Relaxed surfaces of Sn3Ga16Zn5Sb24 (P2)

Miller indices refer to the conventional cell with roughly a = 8.7 Å, b = 6.2 Å, c = 26.1 Å, beta = 90.1°. A slab's termination, or an adsorbate's site, needn't be the most stable one. Unless it was free, the lattice is the bulk crystal's, which may come from another functional.

A (001) slab (16 Ga, 24 Sb, 3 Sn and 5 Zn atoms), relaxed in r2SCAN with the first 32 atoms held:
48
Lattice="6.159 0 0 0 8.733 0 0 0 38.4435" pbc="T T F"
Zn 0.001 0.025 11.468
Sb 4.64 2.175 11.463
Ga 6.109 4.391 11.468
Sb 4.64 6.607 11.473
Sb 1.548 0.03 13.594
Ga 3.098 2.202 13.624
Sb 1.542 4.388 13.611
Ga 3.067 6.582 13.607
Ga 0.013 0.034 15.757
Sb 4.627 2.199 15.796
Ga 6.129 4.389 15.758
Sb 4.621 6.589 15.77
Sb 1.638 4.359 17.836
Sb 1.528 0.055 17.94
Zn 3.077 2.163 17.907
Ga 3.047 6.615 17.922
Ga 0.006 0.02 20.112
Sb 4.508 2.103 20.111
Sn 6.157 4.381 20.122
Sb 4.514 6.664 20.157
Zn 3.081 6.557 22.346
Sb 1.604 8.713 22.252
Ga 3.074 2.193 22.353
Sb 1.599 4.404 22.444
Sb 4.512 6.461 24.541
Sn 0.005 0 24.57
Sb 4.512 2.272 24.598
Ga 6.15 4.366 24.57
Sb 1.599 4.329 26.695
Zn 3.081 2.176 26.793
Ga 3.074 6.54 26.786
Sb 1.604 0.02 26.888
Sb 4.505 2.201 6.922
Sb 4.501 6.584 6.924
Ga 5.802 0.024 7.687
Ga 5.761 4.394 7.659
Ga 3.155 2.206 9.231
Ga 3.158 6.579 9.237
Sb 1.621 0.025 9.393
Sb 1.601 4.393 9.361
Sb 4.584 2.065 28.925
Sb 4.53 6.644 29.01
Sn 0.045 4.369 29.088
Ga 0.073 8.701 29.112
Ga 2.639 2.124 30.703
Zn 2.617 6.542 30.773
Sb 1.329 8.715 31.432
Sb 1.441 4.327 31.529

A (001) slab (16 Ga, 24 Sb, 3 Sn and 5 Zn atoms), relaxed in r2SCAN with the first 32 atoms held:
48
Lattice="6.159 0 0 0 8.733 0 0 0 38.3884" pbc="T T F"
Sb 1.599 4.329 11.583
Zn 3.081 2.176 11.682
Ga 3.074 6.54 11.675
Sb 1.604 0.02 11.776
Sb 4.514 2.068 13.871
Sn 6.157 4.352 13.905
Sb 4.508 6.63 13.916
Ga 0.006 8.713 13.916
Ga 3.047 2.117 16.106
Zn 3.077 6.57 16.121
Sb 1.528 8.678 16.088
Sb 1.638 4.374 16.192
Sb 4.627 6.534 18.231
Sb 4.621 2.144 18.258
Ga 6.129 4.344 18.27
Ga 0.013 8.699 18.271
Ga 3.067 2.151 20.421
Sb 1.542 4.345 20.416
Ga 3.098 6.531 20.404
Sb 1.548 8.703 20.434
Sb 4.64 2.126 22.555
Ga 6.109 4.342 22.56
Sb 4.64 6.558 22.564
Zn 0.001 8.708 22.56
Ga 3.098 2.152 24.715
Sb 1.542 4.339 24.703
Ga 3.067 6.532 24.698
Sb 1.548 8.714 24.685
Ga 6.129 4.339 26.849
Ga 0.013 8.718 26.848
Sb 4.627 2.149 26.888
Sb 4.621 6.54 26.861
Sb 1.45 0.024 6.943
Sb 1.349 4.369 7.042
Zn 2.625 6.548 7.701
Ga 2.647 2.223 7.772
Ga 0.082 4.378 9.355
Sn 0.052 8.714 9.383
Sb 4.589 2.285 9.549
Sb 4.538 6.438 9.456
Sb 1.682 4.28 28.913
Sb 1.586 0.03 29.014
Ga 3.062 6.556 29.042
Zn 3.216 2.121 29.118
Ga 5.752 8.691 30.687
Sn 5.767 4.296 30.759
Sb 4.326 6.59 31.446
Sb 4.399 2.039 31.558

A (012) slab (32 Ga, 48 Sb, 6 Sn and 10 Zn atoms), relaxed in r2SCAN with the first 32 atoms held:
96
Lattice="8.733 0 0 -0.0497 28.9542 0 0 0 24.2718" pbc="T T F"
Zn 2.176 3.322 10.945
Ga 6.54 3.319 10.936
Ga 4.344 10.608 10.932
Ga 2.152 17.73 10.932
Ga 6.532 17.728 10.896
Ga -0.029 24.917 10.894
Sn 4.331 24.93 10.891
Ga 8.699 10.59 10.972
Sb 2.272 0.726 11.306
Sb 6.461 0.675 11.282
Sb 0.005 22.304 11.347
Sb 8.678 7.97 11.414
Sb 2.126 15.119 11.407
Sb 6.558 15.128 11.411
Sb 4.309 22.163 11.402
Sb 4.374 8.017 11.558
Ga 4.342 14.499 12.739
Zn 2.113 21.615 12.735
Ga 6.566 21.642 12.714
Sn 0 -0.002 12.789
Ga 4.366 0.004 12.777
Ga 2.117 7.34 12.796
Zn 6.57 7.341 12.83
Zn -0.025 14.477 12.785
Sb 2.068 4.693 13.173
Sb 6.63 4.737 13.187
Sb 2.149 19.046 13.239
Sb 6.54 19.024 13.223
Sb 8.664 26.174 13.25
Sb 4.345 11.881 13.268
Sb 8.703 11.895 13.281
Sb 4.354 26.351 13.327
Sb 6.673 7.021 7.279
Sb 4.358 14.193 7.346
Sb 8.691 14.183 7.307
Sb 2.154 21.393 7.258
Sb 6.547 21.429 7.307
Sb 4.252 28.749 7.281
Sb 2.069 6.958 7.38
Sb -0.015 28.675 7.352
Sn 7.852 2.31 7.513
Ga 5.163 2.143 7.764
Zn 2.102 23.804 7.919
Zn 6.576 9.404 8.036
Zn 8.661 16.594 7.969
Ga 4.402 16.566 8.096
Ga 6.596 23.793 8.096
Ga 2.125 9.317 8.22
Zn 6.442 28.608 8.806
Ga 2.102 14.099 8.934
Ga 0.045 21.168 8.936
Ga 4.292 21.25 8.878
Ga 2.149 28.557 8.881
Sn 4.452 6.659 9.035
Ga 6.585 14.001 8.995
Ga 8.636 6.624 9.095
Sb 2.036 25.835 9.419
Sb 6.633 25.935 9.48
Sb 4.328 3.883 9.572
Sb 0.02 3.996 9.606
Sb 2.154 11.43 9.644
Sb 6.519 11.371 9.601
Sb -0.032 18.542 9.564
Sb 4.347 18.602 9.621
Ga 8.641 3.991 14.73
Sn 4.397 4.085 14.695
Ga 2.094 11.298 14.728
Ga 6.574 11.435 14.72
Ga 0.016 18.618 14.694
Ga 4.283 18.557 14.718
Zn 6.494 25.604 14.72
Ga 2.16 25.744 14.674
Sb 2.305 23.114 14.912
Sb 8.704 15.982 14.992
Sb 4.216 1.317 15.105
Sb 6.534 8.798 15.062
Sb 4.343 15.765 15.121
Sb 6.526 22.932 15.053
Sb 2.173 8.55 15.2
Sb 8.689 1.295 15.334
Ga 0.146 22.005 15.829
Ga 6.375 0.121 15.994
Ga 4.505 7.512 16.028
Ga 8.578 7.494 16.001
Ga 2.025 14.72 15.96
Ga 6.656 14.73 15.975
Zn 2.148 0.065 16.126
Sn 4.277 22.407 16.89
Sb 0.651 19.733 17.035
Sb 5.762 26.794 17.034
Sb 8.043 5.198 17.107
Sb 1.451 12.438 17.098
Sb 7.241 12.46 17.118
Sb 3.573 19.565 17.083
Sb 2.82 26.753 17.069
Sb 5.125 5.257 17.225

A (10-1) slab (32 Ga, 48 Sb, 6 Sn and 10 Zn atoms), relaxed in r2SCAN with the first 45 atoms held:
96
Lattice="6.159 0 0 0 27.6046 0 0 0 30.8609" pbc="T T F"
Ga 6.129 17.874 11.934
Zn 3.081 24.809 11.948
Ga 0.006 4.225 12.004
Ga 3.067 11.083 11.989
Sb 1.638 19.837 12.616
Sb 1.528 6.276 12.72
Sb 4.64 13.101 12.684
Sb 4.512 26.863 12.73
Ga 3.098 15.16 13.339
Sn 6.157 22.014 13.314
Ga 3.074 1.414 13.361
Ga 0.013 8.355 13.387
Sb 4.508 3.57 13.981
Sb 4.627 17.221 14.025
Sb 1.599 24.225 14.023
Sb 1.548 10.409 14.064
Zn 3.077 5.645 14.731
Zn 0.001 12.429 14.727
Zn 3.077 19.213 14.723
Ga 6.15 26.231 14.727
Sb 1.599 0.632 15.431
Sb 4.627 7.636 15.43
Sb 1.548 14.448 15.39
Sb 4.508 21.287 15.473
Sn 6.157 2.843 16.14
Ga 3.098 9.698 16.115
Ga 0.013 16.503 16.067
Ga 3.074 23.443 16.093
Sb 1.528 18.581 16.735
Sb 4.512 25.599 16.724
Sb 1.638 5.021 16.838
Sb 4.64 11.757 16.77
Zn 3.081 0.048 17.506
Ga 6.129 6.984 17.52
Ga 3.067 13.774 17.465
Ga 0.006 20.632 17.451
Sb 4.621 15.83 18.139
Sb 1.542 9.022 18.195
Sb 1.604 22.651 18.162
Sb 4.514 2.092 18.297
Ga 3.047 17.881 18.791
Ga 6.109 11.055 18.872
Sn 0.005 24.858 18.872
Ga 3.047 4.229 18.953
Sb 4.514 20.018 19.447
Sb 4.063 9.814 7.327
Sb 4.062 23.525 7.262
Sb 4.672 0.569 8.097
Sb 4.684 14.422 8.216
Sb 1.938 21.649 8.257
Sb 1.895 8.098 8.446
Ga 3.342 12.13 8.421
Ga 3.378 25.84 8.368
Sn 1.331 5.256 8.529
Ga 1.399 18.74 8.582
Ga 6.075 23.268 9.082
Ga 5.994 9.669 9.236
Zn 3.541 2.536 9.419
Ga 3.391 16.393 9.472
Sb 4.789 18.648 9.74
Sb 4.778 4.919 9.789
Sb 1.313 11.758 10.017
Sb 1.379 25.362 9.962
Sn 6.08 0.087 10.508
Ga 5.974 13.891 10.528
Ga 3.09 20.643 10.506
Ga 3.088 6.914 10.645
Sb 1.644 2.242 11.242
Sb 4.546 22.745 11.191
Sb 1.515 15.833 11.261
Sb 4.605 8.978 11.373
Sb 1.557 13.109 19.463
Sb 1.632 27.074 19.543
Sb 4.583 6.328 19.623
Ga 0.076 15.157 20.171
Ga 6.138 1.392 20.29
Ga 2.999 8.4 20.363
Zn 2.789 21.811 20.381
Sb 4.286 23.982 20.917
Sb 4.481 10.513 20.951
Sb 1.78 17.133 20.98
Sb 1.494 3.539 21.069
Ga 0.398 6.069 21.391
Ga 2.952 12.641 21.674
Ga 2.921 26.162 21.673
Sn 5.919 19.066 21.753
Zn 4.197 16.94 22.263
Sb 4.951 0.21 22.39
Zn 3.321 2.23 22.416
Sb 4.99 14.323 22.369
Zn 0.41 10.201 22.514
Ga 0.23 23.648 22.469
Sb 1.459 21.302 22.642
Sb 1.721 7.896 22.659
Sb 0.978 12.589 23.519
Sb 0.971 25.977 23.558
